Relaxed structures from a DFT study of gaseous In(AsH3); name: (arsine)indium

They can include metastable forms and fragments. An ion may have rearranged or come apart. Learned potentials proposed many of the starting structures.

The neutral form of In(AsH3) (1 As, 3 H and 1 In atoms, doublet), relaxed in ωB97X-D3(BJ):
5
pbc="F F F"
In 0.8 -0.659 2.562
As 0.133 0.165 -0.149
H -0.505 1.433 -0.678
H 0.693 -0.267 -1.489
H -1.121 -0.672 -0.247

The cation of In(AsH3) (1 As, 3 H and 1 In atoms, charge +1, singlet), relaxed in ωB97X-D3(BJ):
5
pbc="F F F"
In 0.969 -0.586 2.597
As -0.059 0.034 -0.155
H -0.378 1.46 -0.495
H 0.803 -0.299 -1.337
H -1.335 -0.609 -0.61

The anion of In(AsH3) (1 As, 3 H and 1 In atoms, charge -1, triplet), relaxed in ωB97X-D3(BJ):
5
pbc="F F F"
In 0.968 -0.55 2.568
As -0.022 0.011 -0.053
H -0.401 1.411 -0.541
H 0.757 -0.279 -1.338
H -1.302 -0.593 -0.636
